Relaxed structures from a DFT study of randomly placed W atoms on Ta sites in TaC (Fm-3m); 2.9 per 100 lattice sites, or 6% of the Ta sites

They can include metastable forms, forms that only their symmetry keeps from distorting, and reference structures, such as a clean host or a free molecule. Many lattices were held, and may come from another functional. Learned potentials proposed many of the starting structures, and made any amorphous part.

A periodic cell (104 C, 98 Ta and 6 W atoms), relaxed in PBEsol with the lattice free:
208
Lattice="6.6628 -8.8768 6.6582 -11.0797 -6.6424 -0.0048 4.4378 -6.6604 -11.0967" pbc="T T T"
C -4.42 -15.51 -8.879
W -4.431 -13.293 -8.876
C -2.218 -13.311 -8.885
Ta 0.019 -13.309 -8.883
C -4.424 -11.087 -8.885
Ta -2.218 -11.095 -8.879
C 0.002 -11.088 -8.88
Ta 2.221 -11.094 -8.881
C -2.212 -8.871 -8.877
Ta 0.003 -8.866 -8.869
C 2.226 -8.873 -8.872
Ta 4.453 -8.862 -8.874
Ta 2.198 -6.653 -8.871
C 4.436 -6.655 -8.883
C -0.006 -17.764 -6.658
W -2.226 -17.731 -6.663
Ta -4.409 -15.529 -6.671
C -2.204 -15.529 -6.66
Ta 0.006 -15.523 -6.662
C 2.225 -15.534 -6.658
C -4.43 -13.307 -6.664
Ta -2.225 -13.307 -6.669
C 0.007 -13.309 -6.656
Ta 2.237 -13.313 -6.655
C 4.454 -13.314 -6.663
Ta 6.665 -13.297 -6.655
C -6.645 -11.081 -6.666
Ta -4.43 -11.088 -6.674
C -2.21 -11.095 -6.661
Ta 0.017 -11.099 -6.664
C 2.236 -11.089 -6.655
Ta 4.445 -11.093 -6.658
C 6.663 -11.093 -6.659
C -4.424 -8.869 -6.663
Ta -2.203 -8.867 -6.658
C 0.005 -8.868 -6.656
Ta 2.213 -8.863 -6.669
C 4.443 -8.873 -6.655
W 0.003 -6.661 -6.656
C 2.216 -6.656 -6.652
Ta 4.455 -6.656 -6.667
Ta 2.214 -4.452 -6.663
C 0.019 -19.959 -4.454
C -2.197 -17.739 -4.453
Ta 0.011 -17.749 -4.453
C -4.419 -15.523 -4.451
Ta 6.668 -15.531 -4.463
Ta 8.888 -13.308 -4.456
Ta -2.206 -6.652 -4.452
Ta 0.028 -22.169 -4.445
Ta 2.229 -19.969 -4.436
C 2.226 -17.75 -4.442
Ta 4.448 -17.748 -4.438
C 6.667 -17.749 -4.435
Ta -2.192 -15.531 -4.446
C 0.012 -15.533 -4.437
Ta 2.222 -15.532 -4.436
C 4.444 -15.531 -4.436
C 8.888 -15.528 -4.439
Ta -4.424 -13.303 -4.427
C -2.204 -13.311 -4.444
Ta 0.013 -13.317 -4.429
C 2.23 -13.31 -4.439
Ta 4.448 -13.313 -4.437
C 6.67 -13.311 -4.438
Ta -6.642 -11.086 -4.444
C -4.423 -11.085 -4.446
Ta -2.205 -11.087 -4.44
C 0.012 -11.09 -4.44
Ta 2.223 -11.083 -4.428
C 4.447 -11.094 -4.438
Ta 6.672 -11.097 -4.444
C -6.644 -8.868 -4.446
Ta -4.426 -8.868 -4.447
C -2.204 -8.868 -4.443
Ta 0.011 -8.865 -4.446
C 2.222 -8.874 -4.432
Ta 4.433 -8.877 -4.436
C -4.426 -6.65 -4.443
C 0.008 -6.657 -4.447
Ta 2.22 -6.666 -4.436
C 4.435 -6.661 -4.441
Ta 0.003 -4.447 -4.449
C 2.218 -4.447 -4.442
Ta 0.032 -19.975 -2.217
Ta -2.186 -17.734 -2.219
C 0.02 -17.735 -2.232
Ta 2.228 -17.733 -2.224
Ta -4.42 -15.529 -2.228
C -2.207 -15.524 -2.224
W -0.017 -15.524 -2.237
C 2.224 -15.53 -2.222
Ta 4.484 -15.53 -2.211
C 6.671 -15.531 -2.218
C -4.42 -13.302 -2.222
Ta -2.184 -13.313 -2.224
C 0.017 -13.312 -2.222
Ta 2.221 -13.329 -2.225
C 4.444 -13.311 -2.218
Ta 6.664 -13.319 -2.217
C 8.884 -13.313 -2.228
C -6.641 -11.09 -2.22
Ta -4.423 -11.077 -2.22
C -2.203 -11.092 -2.222
Ta 0.018 -11.074 -2.219
C 2.228 -11.088 -2.22
Ta 4.434 -11.09 -2.222
C 6.664 -11.103 -2.222
C -8.856 -8.866 -2.222
Ta -6.632 -8.871 -2.22
C -4.422 -8.866 -2.221
Ta -2.226 -8.869 -2.223
C 0.025 -8.877 -2.227
W 2.257 -8.876 -2.215
C 4.449 -8.877 -2.22
Ta -4.42 -6.652 -2.222
Ta 0.011 -6.663 -2.214
C 2.219 -6.667 -2.225
Ta 4.423 -6.667 -2.217
C -6.65 -6.65 -2.224
C -2.205 -6.65 -2.225
Ta -2.216 -4.429 -2.223
C 0.003 -4.434 -2.225
Ta 2.22 -4.435 -2.218
Ta 0 -2.218 -2.219
C -2.198 -17.743 -0.013
Ta 0.022 -17.737 -0.015
C -4.415 -15.528 0.002
Ta -2.182 -15.52 0.002
C 0.024 -15.524 -0.015
Ta 2.221 -15.528 -0.007
C 4.456 -15.53 -0.002
Ta -4.425 -13.307 -0.019
C -2.203 -13.308 -0.001
Ta 0.015 -13.31 -0.012
C 2.233 -13.309 -0.005
Ta 4.456 -13.316 0
C 6.667 -13.327 -0.003
Ta -6.644 -11.083 -0.01
C -4.423 -11.088 0.006
Ta -2.205 -11.09 -0.004
C 0.014 -11.09 -0.002
Ta 2.23 -11.086 -0.01
C 4.444 -11.096 -0.002
Ta 6.66 -11.093 -0.002
Ta -8.863 -8.854 0.007
C -6.645 -8.862 0.002
Ta -4.426 -8.87 0.008
C -2.205 -8.87 -0.001
Ta 0.016 -8.875 -0.008
C 2.225 -8.873 -0.005
Ta 4.432 -8.878 -0.005
Ta -2.212 -6.651 -0.002
C 0.01 -6.656 -0.009
Ta 2.231 -6.662 -0.012
C 4.441 -6.662 0.007
C -8.863 -6.643 0.004
Ta -6.653 -6.645 -0.004
C -4.433 -6.65 -0.003
C -6.652 -4.43 0
Ta -4.429 -4.429 0.002
C -2.213 -4.431 -0.003
Ta 0.005 -4.434 0
C 2.22 -4.437 0.004
Ta -2.212 -2.214 0.009
C 0.004 -2.21 0.004
Ta -2.2 -17.746 2.206
Ta -4.421 -15.512 2.228
C -2.202 -15.523 2.218
Ta 0.016 -15.525 2.227
C -4.42 -13.304 2.22
Ta -2.212 -13.3 2.223
C 0.011 -13.307 2.211
Ta 2.233 -13.31 2.215
C 4.449 -13.313 2.216
C -6.638 -11.08 2.225
Ta -4.434 -11.096 2.235
C -2.212 -11.09 2.218
Ta 0.011 -11.089 2.216
C 2.229 -11.088 2.212
Ta 4.45 -11.096 2.217
C 6.664 -11.097 2.219
Ta -6.651 -8.869 2.221
C -4.432 -8.873 2.226
Ta -2.21 -8.873 2.218
C 0.01 -8.869 2.214
Ta 2.232 -8.865 2.233
C 4.447 -8.869 2.215
C -2.215 -6.651 2.219
Ta -0.002 -6.651 2.206
C 2.227 -6.647 2.217
Ta 4.454 -6.646 2.238
C 0.008 -4.429 2.218
Ta 2.233 -4.445 2.223
C -4.42 -15.515 4.44
Ta -2.218 -15.517 4.425
W -4.399 -13.316 4.429
C -2.21 -13.304 4.441
Ta 0.008 -13.303 4.437
C 2.223 -13.31 4.438
Ta -2.204 -11.095 4.438
C 0.005 -11.086 4.437
Ta 2.223 -11.096 4.436
C 4.442 -11.085 4.442
Ta 0.005 -8.871 4.437
C 2.232 -8.866 4.436
Ta 4.46 -8.872 4.436
C 4.464 -6.638 4.439

A periodic cell (104 C, 98 Ta and 6 W atoms), relaxed in PBEsol with the lattice free:
208
Lattice="-11.0896 0.0008 -6.6497 -4.4478 8.8618 8.885 4.448 8.8644 -8.8875" pbc="T T T"
Ta -4.429 8.847 -13.329
C -6.646 8.863 -13.313
Ta -8.863 6.648 -11.088
C -6.646 6.648 -11.098
Ta -4.427 6.65 -11.096
C -8.866 8.86 -11.076
Ta -6.652 8.866 -11.091
C -4.425 8.867 -11.105
Ta -2.2 8.863 -11.097
C 0.013 8.865 -11.091
C -6.652 11.079 -11.091
Ta -4.429 11.081 -11.106
Ta -8.865 4.404 -8.887
C -6.651 4.436 -8.882
C -4.426 6.648 -8.885
C -8.87 6.667 -8.874
Ta -6.663 6.651 -8.875
Ta -2.194 6.655 -8.882
C -6.648 8.863 -8.874
Ta -4.437 8.865 -8.878
C -2.215 8.865 -8.883
W -0.014 8.863 -8.875
C 2.217 8.866 -8.88
C -8.87 11.097 -8.871
Ta -6.667 11.073 -8.865
C -4.434 11.082 -8.881
Ta -2.202 11.075 -8.879
Ta -8.877 13.31 -8.862
C -6.658 13.291 -8.871
W -8.84 8.917 -8.849
C -6.653 2.21 -6.659
C -8.869 4.439 -6.659
Ta -6.645 4.431 -6.658
C -4.431 4.434 -6.658
Ta -2.216 4.433 -6.66
Ta -4.43 6.644 -6.665
C 2.228 6.648 -6.665
Ta -8.871 6.654 -6.658
C -6.651 6.653 -6.658
C -2.208 6.651 -6.662
Ta 0.011 6.66 -6.67
C -8.872 8.849 -6.656
Ta -11.08 8.875 -6.66
Ta -6.668 8.876 -6.663
C -4.436 8.863 -6.655
Ta -2.2 8.865 -6.668
C 0.011 8.868 -6.666
Ta 2.224 8.864 -6.68
W -8.876 10.993 -6.685
C -11.076 11.083 -6.655
C -6.663 11.084 -6.658
Ta -4.421 11.084 -6.658
C -2.212 11.081 -6.659
Ta 0 11.078 -6.662
C 2.22 11.08 -6.654
C -8.868 13.274 -6.657
Ta -6.667 13.3 -6.658
C -4.434 13.295 -6.66
Ta -2.205 13.294 -6.654
C -11.083 15.506 -6.655
W -8.879 15.541 -6.656
C -6.664 15.507 -6.657
Ta -11.068 17.712 -6.65
Ta -8.875 2.226 -6.646
Ta -11.073 13.299 -6.647
C -8.875 11.085 -4.458
Ta -8.865 13.304 -4.453
Ta -11.094 2.216 -4.429
C -8.869 2.21 -4.438
Ta -6.642 2.216 -4.434
C -4.43 2.217 -4.433
C -11.095 4.432 -4.43
Ta -8.875 4.432 -4.429
C -6.654 4.433 -4.436
Ta -4.432 4.434 -4.43
C -2.209 4.435 -4.441
Ta 0.012 4.423 -4.439
C 2.224 4.437 -4.445
Ta -11.093 6.649 -4.428
C -8.872 6.65 -4.436
Ta -6.65 6.649 -4.437
C -4.434 6.648 -4.44
Ta -2.218 6.654 -4.439
C 0.006 6.652 -4.444
C -11.094 8.866 -4.434
Ta -8.88 8.868 -4.426
C -6.655 8.864 -4.443
Ta -4.429 8.864 -4.434
C -2.21 8.869 -4.443
Ta 0.009 8.863 -4.432
Ta -11.091 11.078 -4.433
Ta -6.665 11.078 -4.448
C -4.435 11.079 -4.437
Ta -2.207 11.086 -4.437
C 0.007 11.093 -4.438
Ta 2.22 11.082 -4.444
C -11.086 13.293 -4.439
C -6.653 13.294 -4.44
Ta -4.446 13.294 -4.442
C -2.208 13.294 -4.44
W 0.011 13.308 -4.438
C 2.216 13.294 -4.439
Ta -11.089 15.511 -4.437
C -8.872 15.506 -4.444
Ta -6.657 15.51 -4.443
C -4.434 15.511 -4.432
C -6.654 2.213 -2.212
Ta -4.434 2.208 -2.211
C -2.216 2.213 -2.212
Ta 0.004 2.221 -2.227
Ta -11.089 4.432 -2.206
C -8.88 4.431 -2.212
Ta -6.665 4.431 -2.214
C -4.44 4.429 -2.21
Ta -2.212 4.433 -2.221
C 0.007 4.435 -2.224
Ta -8.877 6.644 -2.216
C -6.654 6.648 -2.214
Ta -4.432 6.649 -2.22
C -2.213 6.648 -2.217
C -11.1 6.653 -2.206
Ta 0.007 6.65 -2.221
C -13.314 8.879 -2.202
Ta -11.102 8.869 -2.213
C -8.876 8.863 -2.219
Ta -6.651 8.863 -2.219
C -4.434 8.864 -2.215
Ta -2.226 8.862 -2.221
C 0.023 8.866 -2.224
W -13.305 11.111 -2.203
C -11.102 11.079 -2.215
Ta -8.872 11.082 -2.21
C -6.66 11.08 -2.22
Ta -4.44 11.083 -2.219
C -2.207 11.083 -2.219
Ta 0.018 11.076 -2.218
Ta -11.099 13.289 -2.217
C -8.878 13.296 -2.222
Ta -6.657 13.297 -2.217
C -4.432 13.299 -2.218
Ta -2.206 13.298 -2.226
C 0.005 13.289 -2.226
C -6.652 15.513 -2.217
Ta -4.434 15.517 -2.212
C -2.212 15.511 -2.221
Ta 0.009 15.501 -2.224
C -4.439 2.204 0.007
Ta -2.222 2.213 0.011
C -0.005 2.209 -0.003
Ta -8.881 4.434 0.009
C -6.659 4.428 0.009
Ta -4.433 4.431 -0.001
C -2.219 4.428 0.004
Ta -0.004 4.43 -0.006
C -13.317 6.641 0.021
Ta -11.102 6.645 0.017
C -8.882 6.65 0.009
Ta -6.664 6.647 0.006
C -4.441 6.643 0.009
Ta -2.216 6.643 0.006
C 0.002 6.652 -0.002
Ta -13.317 8.852 0.014
C -11.104 8.865 0.011
Ta -8.883 8.861 0.005
C -6.659 8.863 0.007
Ta -4.435 8.866 0.003
C -2.213 8.861 0.006
C -13.317 11.067 0.006
Ta -11.104 11.085 0.002
C -8.879 11.078 0.004
Ta -6.655 11.081 0.004
C -4.433 11.084 0.008
Ta -2.217 11.082 -0.005
Ta -8.882 13.295 0.005
C -6.657 13.3 0.004
Ta -4.435 13.292 0.006
C -2.212 13.297 0.002
C -4.43 15.519 0.003
Ta -2.222 15.514 -0.001
C -4.441 4.427 2.235
Ta -2.227 4.433 2.228
Ta -8.873 6.641 2.233
C -6.663 6.645 2.227
Ta -4.449 6.639 2.237
C -2.228 6.649 2.229
Ta -11.113 8.847 2.233
C -13.32 8.864 2.229
C -8.887 8.864 2.229
Ta -6.661 8.864 2.233
C -4.439 8.861 2.224
Ta -2.218 8.867 2.231
Ta -8.878 11.085 2.225
C -6.654 11.078 2.224
Ta -4.431 11.078 2.234
C -2.218 11.077 2.232
C -4.439 13.297 2.228
Ta -2.22 13.287 2.229
Ta -6.659 6.64 4.447
C -4.445 6.644 4.45
Ta -2.231 6.628 4.441
Ta -8.88 8.861 4.441
Ta -4.437 8.868 4.445
Ta -6.675 11.077 4.447
C -4.434 11.071 4.444
C -11.105 8.859 4.453
C -6.659 8.86 4.452
Ta -6.666 8.859 6.675
C -4.444 8.859 6.667

A periodic cell (104 C, 98 Ta and 6 W atoms), relaxed in PBEsol with the lattice free:
208
Lattice="0 -8.8648 8.8643 -4.4458 8.8787 8.8782 -13.3139 -2.2139 -2.2137" pbc="T T T"
C -13.32 -2.213 0.004
Ta -11.104 -2.211 0.002
C -8.876 -2.203 0.01
Ta -6.656 -2.211 0.019
Ta -8.872 0.005 0.007
C -6.66 0.003 0.009
Ta -4.448 0.006 0.01
C -2.225 -0.003 -0.004
C -13.307 -4.432 2.221
Ta -11.098 -4.428 2.219
C -8.867 -4.418 2.232
Ta -13.312 -2.205 2.226
C -11.089 -2.212 2.223
Ta -8.856 -2.202 2.228
C -6.657 -2.216 2.22
Ta -4.459 -2.225 2.214
C -2.226 -2.218 2.216
C -13.311 0.011 2.224
Ta -11.109 0.003 2.221
C -8.871 0.008 2.22
C -4.449 -0.007 2.218
Ta -2.214 0.001 2.215
W -6.656 0.062 2.207
Ta -8.869 2.206 2.221
Ta -4.451 2.21 2.218
C -13.309 -6.646 4.434
Ta -11.075 -6.648 4.445
C -8.868 -6.645 4.449
Ta -6.67 -6.629 4.431
Ta -13.316 -4.43 4.439
C -11.093 -4.431 4.445
Ta -8.87 -4.436 4.435
C -6.653 -4.424 4.429
Ta -4.436 -4.438 4.424
C -2.223 -4.441 4.433
C -13.314 -2.212 4.44
Ta -11.095 -2.21 4.442
C -8.875 -2.212 4.443
Ta -6.66 -2.212 4.422
C -4.441 -2.216 4.429
Ta -2.215 -2.212 4.435
Ta -13.316 0.006 4.445
C -11.093 0.01 4.441
Ta -8.865 0.008 4.428
C -6.658 0.004 4.424
Ta -4.456 0.004 4.425
C -2.226 -0.004 4.436
Ta -15.536 2.227 4.442
C -13.317 2.227 4.445
Ta -11.099 2.227 4.44
C -8.878 2.229 4.429
Ta -6.66 2.22 4.441
C -4.439 2.223 4.433
Ta -2.213 2.215 4.43
C -15.539 4.444 4.446
C -11.098 4.443 4.442
C -2.224 4.436 4.439
C -13.31 -8.863 6.647
C -2.223 -6.65 6.639
C -6.663 -6.643 6.648
Ta -4.421 -6.646 6.642
Ta -0.017 -6.646 6.641
C -4.445 -4.43 6.644
Ta -2.221 -4.437 6.641
C -4.438 0.005 6.649
Ta -8.881 2.217 6.649
Ta -6.665 -8.861 6.653
Ta -11.086 -8.848 6.65
C -8.878 -8.848 6.654
Ta -13.336 -6.647 6.651
C -11.094 -6.64 6.654
W -8.879 -6.635 6.673
C -13.305 -4.427 6.655
Ta -11.077 -4.434 6.667
C -8.878 -4.435 6.659
Ta -6.675 -4.428 6.665
Ta -13.316 -2.208 6.656
C -11.097 -2.217 6.663
Ta -8.876 -2.207 6.651
C -6.657 -2.217 6.654
Ta -4.44 -2.212 6.65
C -2.221 -2.217 6.65
Ta -15.536 0.007 6.658
C -13.318 0.012 6.661
Ta -11.103 0.002 6.659
C -8.881 0 6.657
Ta -6.657 -0.004 6.663
Ta -2.219 0.004 6.658
C -15.539 2.226 6.662
Ta -13.316 2.232 6.667
C -11.1 2.225 6.664
C -6.662 2.225 6.659
Ta -4.446 2.22 6.652
C -2.224 2.224 6.652
Ta -15.541 4.443 6.66
C -8.883 4.439 6.656
C -4.441 4.439 6.655
C -13.322 4.451 6.67
Ta -11.103 4.452 6.653
Ta -6.661 4.452 6.658
C -15.544 6.668 6.666
Ta -13.324 6.661 6.663
C -11.103 6.667 6.666
Ta -4.444 6.659 6.659
Ta -13.313 -8.857 8.866
C -11.092 -8.854 8.866
Ta -6.678 -6.652 8.864
Ta -2.222 -6.652 8.872
C -13.305 -6.641 8.871
Ta -11.074 -6.633 8.861
C -8.876 -6.629 8.865
C -4.452 -6.647 8.865
Ta -13.333 -4.422 8.874
C -11.089 -4.426 8.877
W -8.877 -4.426 8.851
C -6.663 -4.434 8.86
Ta -4.42 -4.431 8.867
C -2.221 -4.429 8.864
Ta -15.54 -2.205 8.871
C -13.31 -2.205 8.876
Ta -11.078 -2.222 8.88
C -8.88 -2.226 8.886
Ta -6.683 -2.218 8.879
C -4.449 -2.212 8.869
Ta -2.219 -2.205 8.865
C -15.542 0.012 8.878
Ta -13.318 0.008 8.877
C -11.099 0.007 8.88
Ta -8.881 0.001 8.888
C -6.662 0.002 8.874
Ta -4.444 0.006 8.872
C -2.222 0.007 8.871
Ta -15.547 2.227 8.881
C -13.321 2.234 8.885
Ta -11.102 2.239 8.885
C -8.886 2.217 8.877
Ta -6.665 2.227 8.872
C -4.443 2.222 8.876
C -15.536 4.449 8.88
Ta -8.891 4.439 8.879
C -6.669 4.442 8.879
Ta -4.447 4.44 8.872
Ta -13.31 4.455 8.897
C -11.102 4.452 8.887
C -8.888 6.661 8.875
Ta -6.668 6.66 8.879
C -4.447 6.66 8.877
Ta -13.316 -6.636 11.089
C -11.092 -6.63 11.082
C -6.658 -6.632 11.082
C -2.226 -6.645 11.079
Ta -15.534 -4.42 11.098
C -13.309 -4.426 11.089
Ta -11.079 -4.402 11.088
C -8.882 -4.417 11.067
Ta -6.684 -4.423 11.068
C -4.447 -4.428 11.086
Ta -2.218 -4.428 11.087
C -15.539 -2.201 11.093
Ta -13.329 -2.215 11.095
C -11.09 -2.192 11.092
W -8.874 -2.204 11.096
C -6.665 -2.217 11.085
Ta -4.429 -2.204 11.088
C -2.223 -2.211 11.088
Ta -15.528 0.016 11.099
C -13.322 0.016 11.097
Ta -11.101 0.012 11.098
C -8.882 0.01 11.094
Ta -6.672 -0.005 11.09
C -4.45 0.013 11.091
C -15.541 2.232 11.102
Ta -13.313 2.248 11.088
C -11.098 2.221 11.096
Ta -8.88 2.247 11.104
C -6.665 2.218 11.1
Ta -4.451 2.227 11.101
W -11.107 4.385 11.097
C -8.892 4.444 11.092
Ta -6.657 4.441 11.103
C -4.452 4.441 11.094
Ta -4.446 6.659 11.095
Ta -13.321 -4.417 13.304
Ta -8.877 -4.412 13.304
C -6.662 -4.419 13.295
Ta -4.446 -4.422 13.303
Ta -15.538 -2.202 13.316
C -13.318 -2.197 13.313
Ta -11.097 -2.211 13.304
C -8.885 -2.199 13.297
Ta -6.675 -2.208 13.296
C -4.447 -2.204 13.306
C -15.547 0.016 13.315
Ta -13.321 0.021 13.315
C -11.098 0.018 13.32
Ta -8.873 0.016 13.298
C -6.662 0.021 13.303
Ta -4.447 0.017 13.308
C -8.884 2.23 13.311
W -6.68 2.233 13.306
C -4.456 2.225 13.309
Ta -4.457 4.434 13.313
Ta -8.882 -2.201 15.525
C -6.662 -2.201 15.52
C -8.886 0.017 15.524
Ta -6.667 0.016 15.517
C -4.447 0.016 15.522
Ta -4.448 0.015 17.739
